Relaxed crystal structures

Sc2SnGe (P63/mmc), relaxed in r2SCAN:
{"group": "P6_3/mmc", "cell": {"a": 4.326, "c": 11.817}, "sites": [["Sc", "4f", "1/3", "2/3", 0.1084], ["Sn", "2b", 0, 0, 0.25], ["Ge", "2a", 0, 0, 0]]}

Sc2SnGe (Imma), relaxed in r2SCAN:
{"group": "Imma", "cell": {"a": 4.133, "b": 3.946, "c": 20.986}, "sites": [["Ge", "4e", 0, 0.25, 0.043], ["Sc", "4e", 0, 0.25, 0.5625], ["Sc", "4e", 0, 0.25, 0.176], ["Sn", "4e", 0, 0.25, 0.7004]]}

ScSn (I41/amd), no spin, relaxed in r2SCAN:
{"group": "I4_1/amd", "origin": 2, "cell": {"a": 4.219, "c": 10.188}, "sites": [["Sc", "4b", 0, 0.25, 0.375], ["Sn", "4a", 0, 0.75, 0.125]]}

Sc2SnGe (C2/m), relaxed in r2SCAN:
{"group": "C2/m", "cell": {"a": 10.849, "b": 4.04, "c": 8.204, "beta": 112.37}, "sites": [["Ge", "4i", 0.1248, 0, 0.1868], ["Sn", "4i", 0.1255, 0, 0.6886], ["Sc", "4i", 0.6242, 0, 0.949], ["Sc", "4i", 0.6253, 0, 0.4254]]}

ScGe (I41/amd), no spin, relaxed in r2SCAN:
{"group": "I4_1/amd", "origin": 2, "cell": {"a": 3.929, "c": 9.752}, "sites": [["Sc", "4b", 0, 0.25, 0.375], ["Ge", "4a", 0, 0.75, 0.125]]}

Sc2SnGe (C2/m), relaxed in r2SCAN:
{"group": "I2/m", "cell": {"a": 10.496, "b": 4.092, "c": 7.964, "beta": 90.83}, "sites": [["Ge", "4i", 0.0928, 0, 0.1237], ["Sn", "4i", 0.0974, 0, 0.6291], ["Sc", "4i", 0.6276, 0, 0.3922], ["Sc", "4i", 0.6393, 0, 0.8608]]}

Sc2SnGe (P21/m), relaxed in r2SCAN:
{"group": "P2_1/m", "cell": {"a": 8.212, "b": 3.992, "c": 5.602, "beta": 110.6}, "sites": [["Ge", "2e", 0.0464, 0.25, 0.1905], ["Sn", "2e", 0.5469, 0.25, 0.1992], ["Sc", "2e", 0.1648, 0.25, 0.7246], ["Sc", "2e", 0.7094, 0.25, 0.7488]]}

Sc2SnGe (P21/m), relaxed in r2SCAN:
{"group": "P2_1/m", "cell": {"a": 7.802, "b": 3.926, "c": 5.591, "beta": 90.43}, "sites": [["Ge", "2e", 0.0429, 0.25, 0.6536], ["Sn", "2e", 0.5479, 0.25, 0.8272], ["Sc", "2e", 0.1634, 0.25, 0.1235], ["Sc", "2e", 0.7074, 0.25, 0.3651]]}

Sc2SnGe (C2/m), relaxed in r2SCAN:
{"group": "C2/m", "cell": {"a": 31.689, "b": 4.119, "c": 28.554, "beta": 115.18}, "sites": [["Ge", "4i", 0.0454, 0, 0.0208], ["Ge", "4i", 0.0485, 0, 0.931], ["Ge", "4i", 0.1401, 0, 0.9748], ["Ge", "4i", 0.1436, 0, 0.8841], ["Ge", "4i", 0.2346, 0, 0.9292], ["Ge", "4i", 0.2386, 0, 0.8383], ["Ge", "4i", 0.3291, 0, 0.8843], ["Ge", "4i", 0.332, 0, 0.7936], ["Ge", "4i", 0.4225, 0, 0.8379], ["Ge", "4i", 0.4169, 0, 0.7373], ["Sn", "4i", 0.5177, 0, 0.7884], ["Sn", "4i", 0.5121, 0, 0.6789], ["Sn", "4i", 0.6213, 0, 0.7385], ["Sn", "4i", 0.6196, 0, 0.6272], ["Sn", "4i", 0.7299, 0, 0.6899], ["Sn", "4i", 0.7269, 0, 0.5745], ["Sn", "4i", 0.8408, 0, 0.6403], ["Sn", "4i", 0.8328, 0, 0.519], ["Sn", "4i", 0.9493, 0, 0.5865], ["Sn", "4i", 0.9412, 0, 0.4661], ["Sc", "4i", 0.4903, 0, 0.9387], ["Sc", "4i", 0.6039, 0, 0.0143], ["Sc", "4i", 0.5868, 0, 0.8939], ["Sc", "4i", 0.6988, 0, 0.9692], ["Sc", "4i", 0.6826, 0, 0.8477], ["Sc", "4i", 0.7936, 0, 0.9236], ["Sc", "4i", 0.7771, 0, 0.803], ["Sc", "4i", 0.8878, 0, 0.8779], ["Sc", "4i", 0.8678, 0, 0.7574], ["Sc", "4i", 0.9783, 0, 0.83], ["Sc", "4i", 0.9573, 0, 0.7052], ["Sc", "4i", 0.0787, 0, 0.7782], ["Sc", "4i", 0.065, 0, 0.6519], ["Sc", "4i", 0.1827, 0, 0.7277], ["Sc", "4i", 0.1737, 0, 0.6015], ["Sc", "4i", 0.2897, 0, 0.6734], ["Sc", "4i", 0.2807, 0, 0.5484], ["Sc", "4i", 0.3946, 0, 0.6135], ["Sc", "4i", 0.3874, 0, 0.4934], ["Sc", "4i", 0.5033, 0, 0.5591]]}

Sc2SnGe (Cmcm), relaxed in r2SCAN:
{"group": "Cmcm", "cell": {"a": 4.016, "b": 20.474, "c": 4.128}, "sites": [["Sn", "4c", 0, 0.0681, 0.25], ["Ge", "4c", 0, 0.6741, 0.25], ["Sc", "4c", 0, 0.4368, 0.25], ["Sc", "4c", 0, 0.8082, 0.25]]}

Sc2SnGe (C2/m), relaxed in r2SCAN:
{"group": "C2/m", "cell": {"a": 15.606, "b": 15.028, "c": 10.874, "beta": 135.74}, "sites": [["Sc", "8j", 0.4353, 0.1197, 0.2534], ["Sc", "8j", 0.1879, 0.124, 0.753], ["Sc", "8j", 0.2811, 0.1692, 0.354], ["Sc", "8j", 0.9254, 0.1753, 0.6497], ["Sc", "4i", 0.3391, 0, 0.6771], ["Sc", "4g", 0, 0.3374, 0], ["Sn", "4i", 0.1453, 0, 0.2786], ["Sn", "4g", 0, 0.1301, 0], ["Ge", "8j", 0.3245, 0.1753, 0.6538], ["Ge", "4i", 0.3855, 0, 0.0014], ["Ge", "4h", 0, 0.2506, 0.5], ["Ge", "4i", 0.3896, 0, 0.4354], ["Sn", "4i", 0.9631, 0, 0.5874], ["Sn", "8j", 0.1693, 0.2061, 0.0003]]}

Sc2SnGe (P21/m), relaxed in r2SCAN:
{"group": "P2_1/m", "cell": {"a": 8.327, "b": 3.911, "c": 5.678, "beta": 112.15}, "sites": [["Ge", "2e", 0.7992, 0.25, 0.1932], ["Sn", "2e", 0.2959, 0.25, 0.1903], ["Sc", "2e", 0.9437, 0.25, 0.7229], ["Sc", "2e", 0.4212, 0.25, 0.7408]]}

Sc2SnGe (C2/m), relaxed in r2SCAN:
{"group": "I2/m", "cell": {"a": 10.479, "b": 4.108, "c": 15.875, "beta": 89.39}, "sites": [["Ge", "4i", 0.0899, 0, 0.0584], ["Ge", "4i", 0.9045, 0, 0.1803], ["Sn", "4i", 0.0981, 0, 0.3037], ["Sn", "4i", 0.9037, 0, 0.434], ["Sc", "4i", 0.3724, 0, 0.5602], ["Sc", "4i", 0.6253, 0, 0.6725], ["Sc", "4i", 0.3615, 0, 0.7994], ["Sc", "4i", 0.6435, 0, 0.9346]]}

ScSn (Cmcm), no spin, relaxed in r2SCAN:
{"group": "Cmcm", "cell": {"a": 4.251, "b": 10.821, "c": 4.129}, "sites": [["Sc", "4c", 0, 0.1292, 0.25], ["Sn", "4c", 0, 0.4004, 0.25]]}

Sc2SnGe (P21/m), relaxed in r2SCAN:
{"group": "P2_1/m", "cell": {"a": 11.209, "b": 4.109, "c": 11.908, "beta": 110.84}, "sites": [["Sc", "2e", 0.1019, 0.25, 0.2852], ["Sc", "2e", 0.1268, 0.25, 0.9442], ["Sc", "2e", 0.1267, 0.25, 0.643], ["Sc", "2e", 0.3788, 0.25, 0.5607], ["Sc", "2e", 0.3886, 0.25, 0.1987], ["Sc", "2e", 0.3896, 0.25, 0.8814], ["Sn", "2e", 0.6541, 0.25, 0.633], ["Sn", "2e", 0.8474, 0.25, 0.8718], ["Sn", "2e", 0.85, 0.25, 0.5246], ["Ge", "2e", 0.6531, 0.25, 0.2925], ["Ge", "2e", 0.6541, 0.25, 0.9735], ["Ge", "2e", 0.8328, 0.25, 0.1927]]}
